Relaxed structures from a DFT study of interstitial H near the interface of amorphous Al2O3 on amorphous In3GaZn2O8

They can include metastable forms and reference structures, such as a clean host or a free molecule. Learned potentials proposed many of the starting structures, and made any amorphous part.

A periodic cell (Al52Ga10HIn30O158Zn20, charge +1), relaxed in r2SCAN:
271
Lattice="11 0 0 0 11 0 0 0 26.1985" pbc="T T T"
O 0.328 10.07 0.211
O 7.537 9.479 0.251
In 8.237 3.523 0.405
In 2.555 3.749 0.648
O 5.538 7.166 0.625
Zn 6.927 0.242 0.805
Zn 3.593 0.34 0.772
O 9.221 5.188 1.013
Ga 5.73 5.278 1.05
In 3.464 7.457 1.104
In 9.393 9.111 1.082
O 5.977 3.198 1.156
O 1.313 7.736 1.161
O 3.853 5.22 1.424
In 0.088 6.031 1.42
Zn 0.05 2.421 1.626
O 9.182 2.239 1.711
O 3.274 9.676 1.74
O 3.298 2.036 1.917
Zn 1.338 9.716 1.957
O 1.04 3.978 2.274
O 5.855 0.112 2.436
O 9.451 7.496 2.415
O 0.868 0.79 2.563
O 8.863 10.519 2.581
Zn 8.457 5.734 2.718
In 5.337 2.123 2.795
O 6.523 5.636 2.764
O 3.944 7.266 3.169
Zn 4.13 5.186 3.421
Ga 10.335 0.096 3.512
Ga 2.345 1.536 3.47
Zn 8.877 2.736 3.531
O 0.578 6.513 3.623
O 0.255 9.442 3.642
In 4.293 9.457 3.566
O 7.169 1.973 3.94
O 9.445 4.513 4.016
Ga 10.206 7.74 4.121
In 7.275 10.701 4.141
O 4.709 3.521 4.219
O 6.158 8.929 4.226
O 3.551 0.367 4.282
In 0.652 4.437 4.32
Zn 2.322 7.122 4.292
O 10.058 1.513 4.607
In 6.415 6.891 4.576
O 2.662 5.289 4.832
O 1.778 2.572 4.888
O 8.548 7.131 5.018
O 2.964 8.71 5.233
Zn 1.198 9.489 5.376
In 6.331 2.88 5.629
O 8.855 10.167 5.573
O 6.857 4.994 5.686
O 10.859 8.101 5.91
Zn 4.328 0.503 6.042
O 6.362 0.498 5.986
In 8.966 5.011 6.058
In 3.163 3.866 6.169
O 0.11 4.835 6.319
O 5.183 6.938 6.296
In 9.166 1.051 6.462
Zn 1.193 1.573 6.513
O 4.538 2.369 6.631
O 8.159 2.958 6.75
In 8.885 8.411 6.83
O 1.262 10.643 6.871
Zn 0.403 6.564 7.067
In 3.887 8.252 7.128
Zn 5.874 5.468 7.323
O 10.647 1.879 7.567
O 4.328 10.308 7.625
O 2.13 2.837 7.727
O 9.375 6.442 7.669
O 1.79 7.757 7.892
O 7.187 8.757 7.989
In 6.453 10.768 7.997
O 4.179 4.71 8.081
Ga 0.952 9.475 8.223
O 8.361 0.568 8.379
In 3.995 2.551 8.707
In 7.795 2.767 8.846
O 10.194 9.189 8.823
O 5.946 1.704 8.942
O 6.847 4.808 8.92
In 0.399 2.995 9.094
O 4.382 8.037 9.245
Zn 8.662 5.576 9.25
O 9.474 3.832 9.706
Zn 2.289 7.527 9.84
O 1.846 9.66 9.848
In 3.98 10.146 9.825
In 6.571 8.126 9.88
O 3.246 1.109 10.045
In 4.814 5.207 10.038
In 9.303 0.067 10.137
Ga 10.151 8.037 10.332
O 6.117 10.171 10.256
O 10.875 1.344 10.449
O 1.847 3.703 10.402
O 8.508 7.175 10.418
Zn 1.504 0.411 10.713
O 4.635 3.267 10.747
O 0.538 6.921 10.653
O 7.979 1.659 10.882
Zn 5.989 1.766 10.944
O 3.202 6.304 11.069
O 6.01 6.476 11.145
O 9.807 9.496 11.523
Ga 3.005 2.714 11.575
In 1.429 5.287 11.824
In 9.273 2.922 11.855
O 3.86 9.557 11.928
Zn 7.852 6.36 12.142
In 4.495 7.477 12.279
O 2.173 1.21 12.414
O 10.882 3.959 12.453
Zn 5.806 10.334 12.479
O 7.97 4.502 12.591
O 5.361 1.177 12.664
O 6.318 8.507 12.663
O 2.867 4.046 12.867
O 10.037 1.339 13.323
Ga 9.759 8.965 13.278
O 8.687 7.503 13.549
Ga 0.838 1.429 13.629
In 2.969 9.806 13.723
O 0.566 8.579 13.876
O 0.835 5.768 13.959
O 3.448 7.708 14.005
Ga 5.912 1.985 14.2
O 5.677 3.836 14.218
Al 10.978 4.25 14.171
Al 7.514 4.188 14.268
H 0.711 9.516 14.273
Zn 3.846 4.398 14.383
O 7.714 2.389 14.458
In 7.074 8.485 14.606
O 6.316 10.442 14.65
O 1.332 10.848 14.585
O 0.939 2.879 14.751
O 9.394 9.92 14.838
O 9.448 4.49 15.037
Al 0.731 7.133 14.984
In 9.145 1.083 15.239
O 7.253 5.684 15.334
O 3.161 9.463 15.787
O 5.237 1.549 15.926
O 4.037 5.777 15.854
Al 8.947 5.973 15.935
O 10.195 7.26 15.889
Al 3.656 7.653 15.857
O 5.602 7.676 15.957
O 1.938 6.925 16.2
Al 6.145 0.041 16.285
O 3.015 3.536 16.283
Al 9.73 8.958 16.343
Al 5.751 5.843 16.387
Al 1.843 10.514 16.356
Al 1.226 2.664 16.531
O 8.049 8.452 16.627
O 10.392 2.072 16.705
Al 2.378 5.212 16.686
O 7.826 0.385 16.796
O 2.065 1.156 16.863
O 0.281 9.716 16.939
Al 4.537 2.855 16.955
O 0.644 4.358 16.992
O 5.719 4.179 17.211
Al 9.757 3.604 17.373
O 5.497 9.844 17.405
O 8.861 5.178 17.519
Al 6.516 8.268 17.514
O 8.024 2.892 17.809
O 3.836 7.766 17.863
O 6.588 6.409 17.967
Al 7.246 4.464 18.113
O 2.567 10.266 18.214
Al 7.892 1.24 18.346
Al 4.077 9.42 18.35
O 2.533 5.331 18.439
O 4.19 2.039 18.456
Al 2.525 1.159 18.726
Al 0.805 9.639 18.7
O 1.41 2.609 18.762
Al 2.69 6.986 18.959
Al 1.092 4.406 19.089
O 6.447 0.627 19.166
O 10.184 3.524 19.165
O 1.303 8.021 19.166
O 6.799 8.557 19.261
O 10.121 9.124 19.276
O 9.307 0.909 19.364
O 0.017 5.783 19.443
O 0.776 0.246 19.544
Al 10.861 1.882 19.522
Al 7.183 6.822 19.703
O 7.477 4.766 19.867
Al 10.632 7.463 19.917
Al 5.055 1.575 19.977
Al 9.411 5.063 19.955
O 8.897 6.834 20.034
O 4.499 9.394 20.138
Al 6.346 10.021 20.298
Al 9.44 10.384 20.273
O 3.318 0.917 20.407
O 3.402 6.811 20.555
O 1.815 4.338 20.892
O 5.898 6.418 20.877
O 5.889 2.865 20.97
O 7.935 10.245 21.079
O 0.417 1.94 21.257
Al 6.101 4.665 21.328
Al 4.795 7.796 21.307
O 5.534 0.398 21.387
Al 0.926 0.227 21.471
O 2.042 9.851 21.536
Al 3.76 10.513 21.488
O 9.812 4.658 21.631
Al 2.913 5.525 21.649
O 0.113 7.461 21.629
O 10.383 10.437 21.738
O 6.131 8.82 21.97
Al 1.343 3.126 22.09
O 4.33 4.6 22.209
Al 6.479 1.704 22.31
Al 1.665 8.184 22.394
Al 0.075 5.784 22.532
O 3.587 8.302 22.587
O 8.142 2.307 22.692
Al 7.517 9.598 22.667
O 7.15 4.873 22.831
O 1.851 6.33 22.805
O 2.732 2.438 23.005
Al 8.788 4.111 22.977
O 0.61 4.072 23.336
O 3.946 10.934 23.299
O 0.986 0.449 23.426
Al 10.41 10.016 23.434
Al 4.11 3.423 23.519
O 8.94 8.916 23.477
O 6.989 0.102 23.571
O 5.555 2.408 23.69
O 9.775 5.901 23.771
Al 2.619 0.884 23.884
O 0.709 8.831 23.864
O 4.957 6.444 24.08
Al 6.506 5.771 24.238
Al 4.096 7.914 24.216
Al 8.518 1.522 24.265
Al 9.199 7.392 24.425
Al 5.373 10.809 24.355
O 9.803 0.333 24.574
O 9.314 3.367 24.603
O 7.504 7.125 24.848
O 5.339 9.104 24.825
Al 0.043 3.857 24.97
O 3.975 3.397 25.303
Al 0.501 0.612 25.369
O 2.771 8.047 25.351
O 2.319 0.621 25.56
Al 5.657 2.596 25.595
O 6.555 4.61 25.576
Al 0.979 8.414 25.626
O 7.431 1.793 25.657
O 5.158 0.772 25.836
O 10.225 7.773 25.803
Al 6.504 8.221 25.835
O 0.434 2.338 25.863
O 0.994 4.96 25.973

A periodic cell (Al52Ga10HIn30O158Zn20, charge +1), relaxed in r2SCAN:
271
Lattice="11 0 0 0 11 0 0 0 26.1985" pbc="T T T"
O 7.54 9.485 0.24
O 0.315 10.076 0.214
In 8.225 3.517 0.425
O 5.535 7.18 0.623
In 2.562 3.75 0.658
Zn 6.925 0.24 0.807
Zn 3.582 0.339 0.764
O 9.233 5.176 1.01
Ga 5.732 5.291 1.05
In 3.456 7.461 1.096
O 1.304 7.741 1.147
In 9.39 9.105 1.085
O 5.983 3.187 1.153
O 3.859 5.223 1.424
In 0.094 6.029 1.417
Zn 0.047 2.411 1.634
O 9.179 2.229 1.722
O 3.267 9.676 1.733
O 3.292 2.026 1.916
Zn 1.332 9.716 1.962
O 1.044 3.969 2.268
O 5.856 0.102 2.434
O 9.457 7.486 2.409
O 0.864 0.788 2.581
O 8.864 10.504 2.599
Zn 8.47 5.719 2.721
In 5.337 2.113 2.795
O 6.534 5.641 2.756
O 3.932 7.268 3.159
Zn 4.139 5.189 3.428
Ga 10.335 0.086 3.534
Ga 2.349 1.529 3.484
Zn 8.879 2.708 3.553
O 0.582 6.503 3.61
O 0.256 9.433 3.647
In 4.296 9.45 3.558
O 7.165 1.954 3.947
O 9.451 4.492 4.016
Ga 10.211 7.729 4.122
O 4.717 3.517 4.208
O 6.16 8.922 4.226
In 7.28 10.693 4.162
O 3.56 0.359 4.282
In 0.658 4.43 4.311
Zn 2.321 7.118 4.295
O 10.043 1.487 4.645
In 6.443 6.887 4.579
O 2.665 5.283 4.829
O 1.773 2.565 4.902
O 8.565 7.12 5.021
O 2.962 8.709 5.233
Zn 1.201 9.49 5.383
In 6.318 2.86 5.635
O 8.852 10.152 5.612
O 6.872 4.973 5.677
O 10.878 8.079 5.905
O 6.368 0.49 6.008
Zn 4.329 0.469 6.051
In 8.975 4.975 6.063
In 3.137 3.872 6.192
O 0.126 4.817 6.31
O 5.172 6.904 6.266
In 9.165 1.019 6.522
Zn 1.169 1.591 6.542
O 4.504 2.35 6.607
O 8.136 2.93 6.774
In 8.916 8.391 6.865
O 1.204 10.652 6.88
Zn 0.409 6.542 7.061
In 3.9 8.226 7.12
Zn 5.88 5.453 7.304
O 10.616 1.972 7.566
O 4.327 10.269 7.621
O 9.376 6.393 7.665
O 2.116 2.84 7.774
O 1.808 7.72 7.886
O 7.174 8.725 7.966
In 6.469 10.747 8.012
O 4.179 4.694 8.056
Ga 0.945 9.436 8.208
O 8.391 0.543 8.472
In 4.002 2.515 8.687
O 10.206 9.081 8.761
O 5.945 1.692 8.912
In 7.772 2.776 8.865
O 6.835 4.81 8.918
In 0.369 3.017 9.134
O 4.394 7.979 9.238
Zn 8.636 5.6 9.264
O 9.437 3.861 9.805
Zn 2.245 7.453 9.829
O 1.833 9.614 9.839
In 3.971 10.067 9.839
In 6.567 8.137 9.87
O 3.304 1.053 10.027
In 4.798 5.221 10.009
O 6.085 10.18 10.22
In 9.253 0.166 10.321
Ga 10.151 8.051 10.334
O 8.496 7.206 10.417
O 10.919 1.351 10.468
O 1.757 3.746 10.482
Zn 1.551 0.389 10.652
O 4.613 3.268 10.711
O 0.498 6.879 10.685
Zn 5.896 1.603 10.903
O 7.891 1.745 10.897
O 3.174 6.273 11.066
O 6.011 6.476 11.128
O 9.857 9.519 11.515
Ga 3.019 2.772 11.572
In 9.055 3.092 11.921
In 1.376 5.294 11.922
O 3.759 9.514 11.991
Zn 7.823 6.511 12.178
O 2.074 1.327 12.333
In 4.492 7.443 12.265
O 5.303 1.208 12.688
O 10.869 3.733 12.681
O 7.97 4.674 12.718
O 6.259 8.512 12.694
Zn 5.563 10.315 12.739
O 2.856 4.064 12.901
Ga 0.522 1.933 13.04
O 9.84 1.241 13.136
Ga 9.924 9.024 13.306
O 8.726 7.617 13.533
In 2.506 9.405 13.625
O 0.629 8.451 13.776
O 0.752 5.698 13.962
O 3.409 7.473 13.978
Ga 5.925 2.019 14.192
O 5.698 3.87 14.265
H 1.98 0.794 14.449
O 7.735 2.418 14.434
Al 7.521 4.229 14.368
Zn 3.88 4.455 14.372
Al 0.036 4.207 14.538
In 7.118 8.499 14.598
O 1.465 10.985 14.58
O 0.896 2.653 14.706
O 6.359 10.452 14.653
Al 0.718 7.112 14.939
O 9.447 9.943 14.859
In 9.199 1.069 15.176
O 9.376 4.43 15.22
O 7.261 5.723 15.404
O 3.117 9.352 15.697
Al 3.645 7.606 15.833
O 5.264 1.564 15.92
O 4.039 5.749 15.898
O 10.209 7.255 15.891
O 5.606 7.676 15.95
Al 8.925 6.031 16.044
O 1.925 6.89 16.164
Al 6.157 0.053 16.28
O 3.013 3.498 16.252
Al 9.773 8.963 16.332
Al 1.9 10.455 16.339
Al 5.741 5.859 16.424
Al 1.242 2.591 16.48
O 0.618 4.369 16.523
Al 2.342 5.177 16.623
O 8.087 8.418 16.63
O 10.384 2.05 16.726
O 7.842 0.397 16.767
O 2.099 1.107 16.862
Al 4.54 2.86 16.942
O 0.318 9.709 16.923
O 5.71 4.189 17.241
Al 9.698 3.613 17.272
O 5.496 9.84 17.385
Al 6.532 8.276 17.496
O 8.872 5.22 17.622
O 8.012 2.917 17.782
O 3.832 7.725 17.857
O 6.584 6.421 17.989
Al 7.228 4.477 18.144
O 2.596 10.23 18.192
Al 7.899 1.253 18.309
Al 4.091 9.377 18.34
O 4.192 2.047 18.446
O 2.42 5.296 18.385
O 1.415 2.658 18.649
Al 2.533 1.155 18.694
Al 0.824 9.641 18.676
Al 2.658 6.951 18.925
O 6.455 0.643 19.144
O 10.227 3.556 19.079
Al 1.11 4.387 19.237
O 1.298 8.018 19.155
O 6.803 8.577 19.247
O 9.309 0.925 19.337
O 10.134 9.147 19.261
Al 10.864 1.889 19.427
O 0.811 0.277 19.477
O 0.043 5.788 19.477
Al 7.182 6.849 19.71
O 7.473 4.767 19.888
Al 9.405 5.077 19.899
Al 10.633 7.483 19.913
Al 5.059 1.589 19.962
O 8.901 6.852 20.011
O 4.497 9.389 20.127
Al 9.43 10.402 20.25
Al 6.345 10.035 20.282
O 3.307 0.932 20.39
O 3.396 6.778 20.519
O 1.852 4.311 20.923
O 5.897 6.429 20.877
O 5.884 2.871 20.97
O 7.933 10.26 21.066
O 0.439 1.968 21.175
Al 6.107 4.671 21.332
Al 4.783 7.801 21.283
Al 0.94 0.252 21.422
O 5.526 0.405 21.362
O 2.042 9.859 21.508
Al 3.759 10.529 21.463
O 9.809 4.663 21.591
O 0.097 7.489 21.628
Al 2.926 5.535 21.67
O 10.393 10.468 21.698
O 6.124 8.827 21.952
Al 1.332 3.104 22.113
O 4.339 4.61 22.222
Al 6.482 1.704 22.309
Al 1.654 8.199 22.384
Al 0.052 5.795 22.508
O 3.573 8.275 22.57
O 8.144 2.32 22.685
Al 7.507 9.608 22.653
O 7.149 4.883 22.834
O 1.825 6.33 22.788
O 2.736 2.449 23.014
Al 8.796 4.138 22.966
O 0.576 4.066 23.33
O 3.942 10.931 23.277
O 0.985 0.49 23.374
O 8.943 8.935 23.448
Al 10.411 10.042 23.397
O 6.97 0.108 23.546
Al 4.118 3.429 23.528
O 5.556 2.409 23.69
O 9.744 5.911 23.734
Al 2.615 0.881 23.867
O 0.714 8.868 23.851
O 4.948 6.441 24.091
Al 6.504 5.778 24.243
Al 4.09 7.914 24.207
Al 8.539 1.562 24.265
Al 5.366 10.811 24.343
Al 9.189 7.41 24.403
O 9.811 0.349 24.549
O 9.309 3.377 24.603
O 7.497 7.144 24.832
O 5.331 9.107 24.811
Al 0.041 3.85 24.977
O 3.979 3.394 25.309
O 2.761 8.051 25.337
Al 0.494 0.61 25.367
O 2.309 0.597 25.537
Al 5.656 2.585 25.597
O 6.562 4.626 25.587
Al 0.971 8.427 25.616
O 7.434 1.79 25.65
O 5.151 0.767 25.828
O 10.22 7.781 25.777
Al 6.498 8.232 25.829
O 0.429 2.331 25.866
O 0.999 4.956 25.966

A periodic cell (Al52Ga10HIn30O158Zn20, charge +1), relaxed in r2SCAN:
271
Lattice="11 0 0 0 11 0 0 0 26.1985" pbc="T T T"
O 7.538 9.475 0.248
O 0.325 10.067 0.211
In 8.233 3.514 0.408
In 2.557 3.745 0.647
O 5.537 7.164 0.622
Zn 6.925 0.236 0.805
Zn 3.589 0.337 0.771
O 9.227 5.178 1.007
Ga 5.73 5.275 1.047
In 3.462 7.454 1.102
In 9.393 9.107 1.083
O 5.977 3.19 1.152
O 1.312 7.733 1.158
O 3.854 5.217 1.422
In 0.09 6.028 1.416
Zn 0.048 2.417 1.625
O 9.181 2.234 1.715
O 3.271 9.672 1.736
O 3.293 2.032 1.915
Zn 1.336 9.714 1.957
O 1.041 3.974 2.271
O 5.851 0.106 2.433
O 9.449 7.489 2.413
O 0.865 0.79 2.568
O 8.861 10.514 2.585
Zn 8.463 5.725 2.712
In 5.334 2.117 2.792
O 6.529 5.633 2.755
O 3.942 7.262 3.166
Zn 4.13 5.185 3.421
Ga 10.333 0.094 3.515
Ga 2.342 1.537 3.475
Zn 8.876 2.726 3.538
O 0.577 6.51 3.618
O 0.251 9.439 3.64
In 4.294 9.456 3.559
O 7.166 1.965 3.938
O 9.447 4.504 4.013
Ga 10.205 7.736 4.12
In 7.274 10.698 4.145
O 4.71 3.519 4.208
O 6.159 8.925 4.219
O 3.546 0.362 4.277
In 0.653 4.435 4.313
Zn 2.32 7.122 4.288
O 10.054 1.503 4.621
In 6.427 6.888 4.565
O 2.66 5.288 4.83
O 1.772 2.572 4.896
O 8.554 7.128 5.02
O 2.958 8.713 5.226
Zn 1.196 9.496 5.373
In 6.319 2.87 5.625
O 8.848 10.162 5.585
O 6.863 4.984 5.674
O 10.865 8.097 5.908
Zn 4.313 0.489 6.041
O 6.349 0.493 5.981
In 8.967 4.998 6.055
In 3.144 3.875 6.183
O 0.116 4.828 6.313
O 5.176 6.925 6.27
In 9.169 1.039 6.482
Zn 1.173 1.592 6.531
O 4.512 2.362 6.61
O 8.145 2.946 6.752
In 8.896 8.405 6.844
O 1.217 10.657 6.868
Zn 0.404 6.557 7.056
In 3.898 8.246 7.113
Zn 5.876 5.465 7.301
O 10.622 1.943 7.572
O 4.312 10.29 7.614
O 9.377 6.422 7.664
O 2.122 2.84 7.757
O 1.8 7.745 7.878
O 7.178 8.74 7.977
In 6.45 10.755 7.983
O 4.185 4.706 8.064
Ga 0.951 9.461 8.209
O 8.373 0.544 8.399
In 4.005 2.538 8.69
In 7.78 2.768 8.841
O 10.202 9.155 8.799
O 5.947 1.7 8.894
O 6.847 4.814 8.909
In 0.384 3.015 9.121
O 4.393 8.01 9.236
Zn 8.647 5.602 9.254
O 9.443 3.852 9.769
Zn 2.293 7.477 9.807
O 1.839 9.64 9.838
In 3.971 10.091 9.841
In 6.579 8.166 9.889
O 3.306 1.079 10.04
In 4.847 5.214 10.015
In 9.309 0.101 10.184
O 6.079 10.21 10.204
Ga 10.175 8.057 10.343
O 1.816 3.747 10.434
O 8.52 7.212 10.41
O 10.915 1.346 10.451
O 0.537 6.893 10.65
Zn 1.554 0.412 10.668
O 4.655 3.267 10.714
O 7.928 1.671 10.847
Zn 5.931 1.559 10.884
O 3.217 6.288 11.048
O 6.039 6.492 11.134
O 9.876 9.526 11.516
Ga 3.054 2.774 11.562
In 9.081 3.013 11.865
In 1.435 5.307 11.852
O 3.75 9.526 11.998
Zn 7.862 6.481 12.158
O 2.098 1.348 12.347
In 4.509 7.458 12.27
O 10.91 3.703 12.539
O 5.306 1.227 12.679
O 8.005 4.628 12.661
O 6.26 8.547 12.68
Zn 5.545 10.337 12.768
O 2.868 4.077 12.886
Ga 0.578 1.907 13.133
O 9.874 1.293 13.203
Ga 9.908 9.036 13.303
O 8.719 7.618 13.516
In 2.495 9.398 13.628
O 0.619 8.48 13.795
O 0.721 5.737 13.883
O 3.411 7.464 13.979
Ga 5.904 2.054 14.186
O 5.688 3.904 14.218
Al 7.518 4.242 14.32
Al 10.928 4.248 14.259
O 7.713 2.437 14.447
Zn 3.865 4.499 14.372
H 2.141 0.785 14.467
O 1.507 0.059 14.568
In 7.113 8.499 14.595
O 0.871 2.833 14.728
O 6.344 10.452 14.662
Al 0.704 7.111 14.925
O 9.438 9.956 14.855
O 9.41 4.497 15.108
In 9.159 1.086 15.207
O 7.264 5.726 15.374
O 3.069 9.339 15.695
Al 3.635 7.595 15.843
O 5.236 1.574 15.904
O 4.045 5.748 15.919
O 10.199 7.262 15.88
O 5.602 7.679 15.945
Al 8.937 6.009 16.012
O 1.905 6.837 16.145
Al 6.137 0.064 16.283
O 2.991 3.51 16.262
Al 9.762 8.97 16.328
Al 5.755 5.856 16.418
Al 1.884 10.474 16.352
Al 1.204 2.616 16.493
O 8.075 8.445 16.623
O 10.376 2.049 16.707
Al 2.346 5.167 16.691
O 7.819 0.4 16.778
O 2.074 1.132 16.867
Al 4.527 2.865 16.947
O 0.615 4.324 16.936
O 0.306 9.721 16.925
O 5.727 4.175 17.221
Al 9.765 3.6 17.369
O 5.479 9.845 17.383
Al 6.526 8.281 17.493
O 8.87 5.183 17.576
O 8.033 2.893 17.813
O 3.818 7.74 17.853
O 6.593 6.419 17.976
Al 7.245 4.45 18.133
O 2.589 10.243 18.189
Al 7.903 1.235 18.334
O 4.195 2.039 18.446
O 2.503 5.304 18.439
Al 4.085 9.387 18.354
Al 2.531 1.151 18.715
Al 0.814 9.63 18.684
O 1.413 2.6 18.759
Al 2.68 6.961 18.956
Al 1.085 4.382 19.127
O 6.454 0.623 19.157
O 10.198 3.516 19.165
O 1.304 8.011 19.157
O 6.8 8.57 19.244
O 10.127 9.118 19.26
O 9.315 0.895 19.355
O 0.018 5.776 19.443
O 0.796 0.234 19.532
Al 10.868 1.866 19.512
Al 7.182 6.836 19.702
O 7.473 4.76 19.879
Al 9.405 5.062 19.943
Al 10.634 7.459 19.911
Al 5.061 1.572 19.966
O 8.896 6.837 20.032
O 4.5 9.379 20.137
Al 6.35 10.021 20.294
Al 9.441 10.371 20.264
O 3.327 0.907 20.393
O 3.398 6.795 20.551
O 1.812 4.325 20.904
O 5.898 6.418 20.873
O 5.888 2.86 20.966
O 7.939 10.239 21.076
O 0.421 1.926 21.249
Al 6.104 4.662 21.326
Al 4.792 7.789 21.307
O 5.537 0.392 21.378
Al 0.931 0.214 21.461
O 2.05 9.842 21.533
Al 3.765 10.51 21.481
O 9.809 4.656 21.623
O 0.117 7.456 21.623
Al 2.912 5.516 21.655
O 10.39 10.423 21.726
O 6.132 8.814 21.965
Al 1.337 3.109 22.097
O 4.331 4.594 22.209
Al 6.48 1.7 22.306
Al 1.666 8.176 22.393
Al 0.071 5.777 22.527
O 3.586 8.286 22.587
O 8.142 2.303 22.687
Al 7.517 9.593 22.664
O 7.15 4.869 22.83
O 1.846 6.32 22.807
O 2.732 2.429 23.004
Al 8.789 4.109 22.973
O 0.599 4.06 23.336
O 3.948 10.927 23.292
O 0.986 0.441 23.418
Al 10.412 10.012 23.426
Al 4.111 3.415 23.517
O 8.942 8.912 23.471
O 6.988 0.097 23.565
O 5.555 2.401 23.687
O 9.773 5.897 23.766
Al 2.619 0.873 23.88
O 0.71 8.826 23.861
O 4.957 6.436 24.08
Al 6.508 5.766 24.238
Al 4.097 7.906 24.217
Al 8.52 1.521 24.263
Al 9.199 7.389 24.423
Al 5.375 10.803 24.352
O 9.804 0.33 24.566
O 9.309 3.362 24.602
O 7.505 7.122 24.845
O 5.34 9.099 24.82
Al 0.039 3.851 24.972
O 3.976 3.39 25.301
O 2.771 8.042 25.348
Al 0.499 0.606 25.366
O 2.317 0.613 25.555
Al 5.656 2.587 25.593
O 6.557 4.607 25.577
Al 0.979 8.41 25.625
O 7.431 1.785 25.655
O 5.156 0.765 25.832
O 10.224 7.769 25.8
Al 6.505 8.217 25.833
O 0.429 2.33 25.863
O 0.995 4.954 25.969
